Relaxed structures: amorphous Ge28Te52S20

A learned potential made each cell by melting and quenching, and DFT then relaxed it at 0 K.

A cell of the glass, with its volume free (28 Ge, 20 S and 52 Te atoms), relaxed in r2SCAN+rVV10:
100
Lattice="14.8189 0 0 0 14.8189 0 0 0 14.8189" pbc="T T T"
Te 0.861 0.489 0.004
Te 13.016 14.507 0.029
Te 0.805 7.901 0.309
Te 4.107 1.832 0.415
Ge 11.352 8.813 0.404
Te 8.738 9.297 0.444
Te 8.199 2.354 0.487
Te 3.821 4.556 1.032
Te 7.728 14.244 1.034
Te 5.427 11.706 1.209
Te 12.46 3.979 1.649
Te 4.869 7.448 1.736
Te 11.91 1.236 2.05
Ge 12.795 10.894 1.952
Ge 1.346 9.676 2.161
S 0.095 11.588 2.17
S 12.324 8.704 2.435
Ge 3.872 9.857 2.352
Te 1.669 0.997 2.626
Te 9.079 6.065 2.729
Te 0.044 4.601 2.806
Ge 7.339 2.567 2.918
Te 10.807 12.456 2.875
S 5.654 1.024 3.137
Te 8.469 8.822 3.076
Te 3.009 13.288 3.517
Ge 7.127 4.836 3.962
Ge 5.049 6.166 3.977
Te 14.115 0.995 4.203
Te 3.311 4.221 4.183
Te 0.741 8.319 4.32
S 8.697 1.545 4.432
Te 4.286 10.639 4.822
Ge 6.839 0.381 4.926
Te 7.318 12.701 5.348
Te 11.516 13.775 5.311
Te 14.555 4.77 5.657
Te 11.779 9.515 5.736
Te 14.671 12.034 5.668
S 5.341 7.461 5.776
Ge 1.897 13.657 5.843
Te 12.003 3.862 5.944
Te 1.379 1.325 6.15
Te 9.662 7.797 6.125
Ge 2.147 9.57 6.16
S 5.491 1.134 6.528
Te 7.725 4.571 6.55
Ge 9.363 13.468 6.75
Te 3.381 4.219 7.095
Ge 5.447 5.732 7.242
Ge 11.044 5.897 7.313
S 2.251 7.64 7.375
S 3.286 13.062 7.495
Ge 11.585 11.033 7.878
Ge 13.571 12.517 7.975
Te 12.909 0.228 8.105
Te 9.166 0.908 8.09
Ge 2.312 11.151 8.114
S 9.523 11.803 8.253
Ge 6.586 0.716 8.436
Te 13.063 7.317 8.375
S 10.263 4.987 9.239
S 6.176 13.451 9.188
Ge 3.271 8.124 9.31
S 3.995 10.24 9.306
S 5.666 2.425 9.516
Ge 11.465 9.192 9.505
Te 8.936 8.607 9.593
Te 5.4 6.613 9.696
Te 0.295 11.449 9.756
S 13.845 4.309 10.194
Ge 12.111 5.692 10.303
Ge 12.507 0.344 10.726
Te 1.34 7.639 11.037
Te 10.373 1.788 11.144
Ge 5.676 13.841 11.338
S 12.386 9.179 11.534
S 14.428 1.172 11.602
Te 12.333 12.681 11.58
Ge 6.168 2.342 11.74
Te 3.215 14.593 11.655
Te 2.689 4.289 11.832
Te 7.679 4.401 11.946
Te 9.643 12.492 11.942
S 6.231 11.793 12.1
S 7.192 0.408 12.192
Ge 13.817 3.259 12.192
Ge 11.424 7.239 12.155
Te 8.873 7.633 12.185
Ge 3.909 2.123 12.657
Te 11.415 3.43 13.136
Te 2.209 11.453 13.116
Te 4.857 8.482 13.206
Ge 2.25 8.836 13.169
Ge 4.73 11.054 13.596
Te 0.759 4.347 13.779
S 12.074 6.903 14.253
S 12.429 10.668 14.551
Te 8.027 5.306 14.704
Te 9.933 13.165 14.694

A cell of the glass, with its volume free (28 Ge, 20 S and 52 Te atoms), relaxed in r2SCAN+rVV10:
100
Lattice="14.7049 0 0 0 14.7049 0 0 0 14.7049" pbc="T T T"
Te 4.314 2.22 0.357
Te 7.111 13.779 0.413
S 10.703 1.518 0.672
Te 13.45 13.348 0.83
Ge 10.904 14.009 1.049
Ge 6.644 11.326 1.203
Ge 6.459 3.412 1.275
Te 2.628 12.999 1.455
Ge 12.206 4.868 1.583
Te 12.465 7.486 1.727
Te 2.169 10.289 1.697
Te 9.044 10.5 1.848
S 6.153 5.537 1.86
Te 0.21 0.84 1.978
Ge 1.387 4.319 2.093
S 10.186 4.469 2.465
Te 7.966 8.028 2.454
Ge 9.99 2.259 2.657
Te 3.062 2.375 2.783
Te 2.515 6.584 2.841
Te 7.464 2.011 3.303
Te 13.779 3.513 3.296
Te 5.202 11.647 3.423
Te 10.072 13.298 3.408
Ge 5.601 5.155 4.186
Ge 10.309 7.137 4.171
Te 11.449 0.86 4.316
Te 11.519 9.582 4.355
Te 0.479 11.445 4.771
Ge 7.097 8.46 4.895
S 5.18 7.341 4.994
Te 1.183 7.302 5.122
Te 8.071 4.765 5.34
Te 12.771 5.607 5.312
Te 7.166 11.059 5.253
Te 3.638 0.071 5.615
S 3.008 3.874 5.815
Te 2.617 10.467 6.21
S 10.348 10.613 6.229
Te 0.011 1.372 6.296
Te 8.73 7.255 6.572
Te 11.122 3.974 6.716
Te 9.007 0.53 6.797
Te 13.708 12.538 6.831
Ge 2.439 2.013 6.966
Ge 2.079 5.576 6.997
Ge 3.552 12.701 7.252
Ge 12.115 10.616 7.628
Te 13.057 8.204 7.685
S 0.078 5.067 7.894
Ge 13.048 2.531 8.015
Te 11.456 0.246 8.32
S 5.705 1.125 8.417
Te 5.83 11.892 8.352
S 5.499 4.866 8.625
Te 4.754 8.516 8.676
Ge 7.855 1.33 8.909
S 8.401 3.505 8.864
Ge 3.669 6.163 8.865
S 2.414 13.217 9.132
S 2.677 2.407 9.162
Te 0.532 9.071 9.292
Ge 4.865 2.891 9.454
Te 8.862 9.938 9.508
Te 11.204 11.464 9.947
Ge 0.3 4.775 10.132
Te 13.737 13.612 10.102
Ge 4.041 12.086 10.233
Te 14.217 2.323 10.423
Te 9.471 6.713 10.388
Ge 10.511 0.927 10.795
S 8.345 0.354 10.876
Ge 8.91 4.172 10.931
Te 3.285 9.598 10.875
S 13.281 5.958 10.973
Te 2.55 5.566 11.144
Ge 14.201 7.937 11.437
S 10.768 3.039 11.494
S 5.284 2.549 11.644
Te 7.373 10.022 12.11
Te 11.749 8.898 12.3
Te 5.057 13.244 12.293
Te 12.207 14.342 12.308
Ge 6.903 3.957 12.373
Ge 8.042 7.512 12.426
Te 1.109 11.626 12.447
Te 5.791 6.257 12.743
Te 1.876 0.978 12.77
Ge 2.744 13.376 13.531
Te 0.833 7.647 13.656
Te 9.441 13.085 13.771
S 12.148 4.723 14.051
Ge 11.372 6.866 14.084
S 7.82 3.045 14.221
Ge 14.531 2.081 14.261
S 9.127 6.761 14.282
Te 5.426 9.682 14.372
Ge 0.451 10.073 14.419
Te 12.508 10.477 14.59
S 1.016 4.151 14.66

A cell of the glass, with its volume free (28 Ge, 20 S and 52 Te atoms), relaxed in r2SCAN+rVV10:
100
Lattice="14.7088 0 0 0 14.7088 0 0 0 14.7088" pbc="T T T"
Te 13.791 5.788 0.257
Te 4.044 12.165 0.316
S 8.58 6.612 0.402
S 6.444 9.527 0.404
Ge 13.147 13.183 0.444
Ge 8.274 0.376 0.533
Te 13.648 1.771 0.544
Te 11.01 9.208 0.52
Te 3.285 1.186 0.756
Te 1.299 11.734 0.818
Te 10.482 3.284 1.058
Ge 4.315 9.66 1.199
Te 10.48 13.391 1.242
Te 6.22 3.594 1.401
Ge 2.122 8.199 1.512
Ge 8.502 4.801 1.738
Ge 7.568 8.113 1.721
Ge 0.969 1.135 2.029
Te 12.77 10.873 1.993
Te 2.698 5.782 2.307
Te 7 0.737 2.838
Te 12.729 6.56 2.848
Ge 1.177 13.491 2.809
Te 9.417 9.488 2.917
S 6.099 7.015 3.001
Te 7.291 12.656 2.974
Ge 11.193 4.517 3.275
Te 11.437 0.35 3.363
S 4.469 10.382 3.372
S 1.218 8.944 3.457
Te 3.65 13.8 3.588
S 9.112 5.213 3.865
Te 1.083 2.657 4.12
Ge 5.392 8.656 4.369
Ge 2.121 7.158 4.453
Te 14.615 12.138 4.62
Ge 3.113 1.226 4.965
Ge 12.483 13.516 5.225
Te 5.315 2.552 5.328
Te 12.237 3.13 5.299
Ge 7.261 12.168 5.476
Te 7.537 9.513 5.608
Te 11.079 7.02 5.673
S 3.938 7.699 5.756
Te 0.54 5.965 6.08
Te 11.137 11.467 6.095
S 9.029 0.442 6.463
S 5.536 13.084 6.589
Te 3.682 4.306 6.737
Ge 9.117 12.925 6.853
S 2.536 0.472 7.023
Ge 10.978 4.672 6.999
Te 13.459 7.946 6.956
Te 13.165 0.322 7.254
S 8.905 3.821 7.441
Ge 2.283 2.467 7.959
S 0.139 3.214 8.072
Ge 8.983 1.72 8.352
Te 7.002 6.408 8.551
Te 3.729 11.571 8.659
Te 9.479 8.314 8.794
Te 5.449 8.813 8.761
Te 1.076 9.02 8.813
Ge 6.103 12.773 8.817
S 12.157 4.922 8.881
Te 14.481 13.191 8.888
Te 8.499 11.658 9.016
Te 11.892 9.897 9.282
S 6.994 1.816 9.442
Te 2.58 6.859 9.522
Te 10.954 0.809 9.792
Ge 10.873 6.447 10.029
S 2.577 2.392 10.174
Ge 0.614 3.484 10.235
Ge 6.725 14.527 10.501
Te 2.231 10.891 10.968
Ge 7.309 6.088 11.125
Ge 13.397 14.174 11.195
Te 0.819 5.743 11.365
Te 12.344 8.115 11.384
Ge 5.631 9.123 11.386
S 13.735 2.544 11.532
Te 9.518 4.858 11.575
Te 4.438 0.099 11.709
Te 5.219 4.699 11.82
S 6.179 11.29 11.796
S 7.449 8.075 12.139
Ge 8.566 13.626 12.167
Ge 4.166 12.279 12.266
Te 10.036 1.131 12.447
S 0.738 14.222 12.416
Te 3.475 8.409 12.745
Te 12.767 11.811 12.748
Ge 0.396 1.621 13.067
Te 10.045 11.397 13.161
Te 2.396 3.157 13.679
Te 7.478 2.552 13.829
Te 4.696 6.199 14.056
S 7.219 13.491 14.07
Te 0.171 8.197 14.399

A cell of the glass, with its volume free (28 Ge, 20 S and 52 Te atoms), relaxed in r2SCAN+rVV10:
100
Lattice="14.7715 0 0 0 14.7715 0 0 0 14.7715" pbc="T T T"
Te 10.614 13.5 0.537
S 0.797 4.529 1.124
Te 11.513 5.122 1.072
Te 12.63 0.694 1.236
S 11.232 9.584 1.249
Te 0.349 10.424 1.234
Te 1.956 13.672 1.178
Te 4.965 4.952 1.442
Ge 9.068 6.036 1.447
Ge 0.429 6.87 1.368
Te 7.494 3.905 1.521
Ge 9.07 9.888 1.817
Te 6.607 0.026 2.244
Te 3.031 1.309 2.206
S 2.732 7.462 2.243
Te 4.385 11.104 2.194
Ge 9.063 13.791 2.648
Ge 2.314 9.68 2.792
Te 10.421 2.325 3.053
Te 14.502 12.405 3.09
Te 8.311 7.781 3.197
Ge 0.494 4.387 3.327
S 14.323 6.446 3.613
S 14.084 2.523 3.847
Te 8.543 11.499 3.835
Ge 5.916 10.047 4.188
Te 2.836 4.111 4.394
Te 12.479 10.884 4.448
Ge 2.762 6.738 4.472
Te 10.358 0.026 4.642
Ge 6.055 1.247 4.682
Te 3.547 0.373 4.834
Te 6.416 3.765 4.858
S 4.869 7.44 4.934
S 1.623 9.766 4.894
Te 10.782 4.278 5.063
Ge 0.777 7.734 5.647
S 4.803 11.428 5.653
Ge 13.12 3.201 5.759
Te 12.096 8.028 6.158
Te 14.623 14.084 6.215
Te 7.543 0.208 6.633
Ge 13.181 11.994 6.671
Te 8.28 8.986 6.836
Te 0.265 4.593 6.886
Ge 4.889 7.837 7.169
Te 12.456 1.155 7.318
Ge 5.082 10.298 7.525
Te 5.003 3.485 7.683
Te 10.949 5.957 7.745
S 11.203 12.479 7.706
Te 7.174 6.661 7.788
S 14.416 10.638 8.02
Te 3.722 14.225 8.009
S 2.881 7.288 8.093
Ge 5.747 1.066 8.314
Te 10.036 2.616 8.433
Ge 13.017 8.94 8.398
Ge 13.365 5.478 8.649
Te 7.333 10.893 8.63
S 3.312 10.835 8.783
Te 1.722 0.995 9.151
S 14.205 7.365 9.526
Ge 3.354 2.957 9.688
Ge 3.103 8.867 9.782
S 11.363 9.46 9.837
Ge 11.447 11.688 9.789
Te 13.667 3.391 10.384
S 2.084 4.682 10.357
S 5.018 7.914 10.453
Te 6.639 0.871 10.821
Ge 11.045 2.986 10.754
Te 13.544 12.706 10.907
Te 9.457 12.473 11.217
Te 10.133 5.339 11.302
S 8.2 8.657 11.515
Te 5.907 11.819 11.501
Ge 4.896 2.678 11.601
Te 1.477 9.395 11.793
Ge 6.034 9.247 11.943
Te 1.876 12.097 11.887
Te 6.307 4.802 12.092
Te 10.989 1.034 12.4
Ge 1.891 4.275 12.572
Ge 9.201 10.294 12.66
Te 14.077 4.158 13.037
S 12.392 7.912 13.092
S 2.558 6.23 13.433
Te 3.172 2.205 13.503
Te 12.875 11.974 13.525
Te 4.082 12.432 13.511
Ge 10.846 6.331 13.613
Ge 4.786 6.008 13.816
Ge 11.366 9.775 13.753
Te 9.143 2.382 14.069
Te 6.894 0.836 14.162
S 8.835 7.145 14.273
Te 5.31 8.502 14.335
Te 0.01 0.224 14.376
Te 7.807 11.188 14.678

A cell of the glass, with its volume free (28 Ge, 20 S and 52 Te atoms), relaxed in r2SCAN+rVV10:
100
Lattice="14.7717 0 0 0 14.7717 0 0 0 14.7717" pbc="T T T"
Te 5.939 12.213 0.171
Ge 0.295 1.749 0.374
Te 2.16 3.547 0.412
S 8.412 3.858 0.566
Te 9.595 12.922 1.031
Ge 11.606 0.752 1.2
S 13.09 8.056 1.348
Te 13.012 3.131 1.419
Ge 13.467 13.856 1.381
Te 3.356 6.77 1.649
Ge 10.93 7.565 1.578
Ge 11.295 11.068 1.78
S 0.502 0.265 2.048
S 7.328 6.926 2.236
Ge 8.613 5.111 2.394
S 9.981 9.384 2.526
S 5.224 3.844 2.719
S 10.757 5.722 2.797
Te 4.546 10.094 2.868
Te 6.755 0.362 3.015
Ge 5.429 6.061 3.088
Te 12.979 12.254 3.407
Ge 9.237 14.04 3.43
Te 3.346 12.774 3.594
Te 10.93 1.17 3.705
Te 3.111 0.909 4.098
Ge 6.529 2.805 4.232
S 8.435 3.977 4.312
Te 7.111 10.986 4.292
Te 0.491 9.821 4.396
Ge 5.688 13.12 4.579
Te 0.54 3.615 4.69
Te 1.773 7.381 4.706
Ge 4.047 8.582 4.952
Te 13.52 5.714 5.132
S 5.406 6.762 5.212
Te 9.269 12.514 5.495
Te 11.773 8.732 5.572
Te 9.191 7.768 5.709
Te 13.855 1.669 5.985
S 1.229 12.968 6.385
Ge 4.096 1.046 6.476
Te 5.67 3.113 6.637
Te 10.289 0.932 6.902
Te 11.726 3.245 6.88
Ge 1.183 10.686 6.902
Te 5.682 13.839 7.061
Te 3.879 9.908 7.18
Te 12.598 12.462 7.422
S 2.948 5.724 7.715
Te 14.114 6.09 7.857
Ge 12.601 8.222 8.028
Te 8.89 4.404 8.063
S 9.202 10.645 8.08
Te 2.162 1.596 8.169
Ge 9.133 7.001 8.182
Ge 1.368 13.908 8.405
Ge 2.192 7.818 8.503
Ge 13.872 10.27 8.922
Ge 10.618 11.985 9.136
Te 6.912 7.798 9.254
S 10.932 7.555 9.406
Te 13.697 14.112 9.396
S 5.444 4.215 9.804
Ge 3.6 5.426 9.791
Ge 8.216 9.906 10.022
Te 9.452 14.103 10.03
Te 2.915 12.678 10.135
S 3.646 7.584 10.431
Te 11.714 2.728 10.531
Te 4.883 14.584 10.451
Ge 9.346 3.731 10.579
S 6.64 11.409 10.667
Te 12.011 10.79 10.952
Te 1.039 10.117 11.147
Te 7.601 1.886 11.213
S 2.125 4.608 11.241
Te 14.392 7.73 11.289
Ge 9.907 9.259 11.81
Ge 8.173 12.599 11.826
S 8.923 5.472 11.949
Ge 5.668 3.641 12.047
Te 3.584 1.662 12.054
Te 13.552 4.315 12.168
Ge 2.043 6.685 12.359
Te 14.663 0.48 12.9
S 9.276 11.142 13.101
Te 10.739 1.156 13.529
Te 5.269 8.981 13.481
Te 7.125 14.287 13.543
Te 2.643 9.772 13.66
Ge 11.806 3.491 13.867
Te 14.263 12.658 13.938
Ge 9.842 5.01 13.975
Te 4.794 6.319 14.033
Te 3.305 12.853 14.273
S 9.892 7.232 14.412
Te 0.343 5.567 14.522
Te 12.683 9.933 14.605
Te 3.944 0.832 14.735

A cell of the glass, with its volume free (28 Ge, 20 S and 52 Te atoms), relaxed in r2SCAN+rVV10:
100
Lattice="14.7042 0 0 0 14.7042 0 0 0 14.7042" pbc="T T T"
Te 5.182 7.183 0.069
Te 12.864 11.014 0.106
Te 5.955 1.221 0.363
Te 2.901 4.484 0.497
S 0.53 7.646 0.572
Te 9.529 10.262 1.138
Te 13.701 14.668 1.228
Ge 9.76 2.552 1.39
S 5.856 11.061 1.496
Te 1.697 0.521 1.55
Te 8.714 4.983 1.569
Ge 1.515 9.165 1.898
Te 8.022 0.639 2.045
Te 4.386 2.825 2.125
Te 13.963 4.25 2.067
Te 11.223 8.353 2.167
Ge 7.383 9.724 2.489
Te 6.732 7.246 2.767
Ge 13.408 1.887 2.976
S 0.246 10.685 2.968
Te 3.289 7.887 3.284
Te 10.971 2.356 3.829
S 14.23 7.279 3.813
Ge 11.983 5.062 3.871
S 3.824 11.474 4.11
Te 5.039 0.273 4.37
S 7.866 10.927 4.35
Te 1.908 3.854 4.454
Ge 14.128 9.362 4.614
Te 11.594 10.293 4.613
Te 13.139 13.432 4.89
Te 0.035 1.085 5.068
Ge 3.298 9.611 5.234
Te 7.824 3.378 5.419
Ge 0.941 6.311 5.553
Ge 4.142 12.962 5.737
Te 5.941 5.351 5.89
Ge 6.836 1.068 6.059
Te 8.962 14.277 6.075
Te 13.534 4.618 6.22
Ge 6.672 10.507 6.207
S 5.172 8.841 6.303
Te 9.769 6.536 6.474
Ge 10.499 9.037 6.692
Te 1.045 9.51 6.701
Te 1.846 13.416 6.809
Te 2.5 2.969 7.012
S 5.697 12.298 7.159
Te 12.702 12.539 7.507
Te 11.661 2.058 7.744
Ge 12.087 6.256 7.685
Ge 4.225 4.731 7.768
Te 8.599 10.342 7.963
S 5.877 1.218 8.062
Te 12.667 8.803 8.147
S 3.424 6.799 8.209
Ge 9.625 0.582 8.362
Te 1.255 6.402 9.236
Ge 7.666 1.763 9.312
S 8.203 3.937 9.299
Ge 2.094 12.845 9.306
S 4.646 3.885 9.813
Te 6.703 7.434 9.865
Te 14.311 13.213 10.005
Te 10.182 13.315 9.954
S 3.34 14.583 9.977
Ge 12.4 2.966 10.074
Te 12.406 5.573 10.185
Te 3.097 10.592 10.208
S 6.606 12.317 10.17
Te 0.206 2.344 10.536
Ge 6.521 4.909 10.477
Te 9.395 7.205 10.623
Ge 7.968 13.664 11.328
S 7.207 1.079 11.399
Ge 2.115 4.937 11.437
Te 14.323 8.918 11.569
Te 10.244 9.817 11.576
Ge 5.018 11.673 11.589
Te 10.889 1.9 11.89
Ge 2.977 14.444 12.167
Te 3.491 7.367 12.298
S 6.049 10.048 12.703
Te 11.886 12.585 12.724
Te 0.685 13.484 12.719
S 3.465 1.799 12.897
S 0.306 5.306 12.949
Ge 14.568 3.112 13.002
Te 6.48 4.301 12.957
S 4.593 13.203 13.144
Ge 12.235 9.059 13.156
Ge 1.413 8.524 13.387
S 8.063 12.91 13.452
Te 8.88 5.786 13.559
Te 12.112 3.212 14.002
Ge 1.781 2.296 14.342
Te 10.021 14.008 14.294
Te 11.688 6.868 14.453
Ge 4.961 9.759 14.639
Te 2.445 10.738 14.616
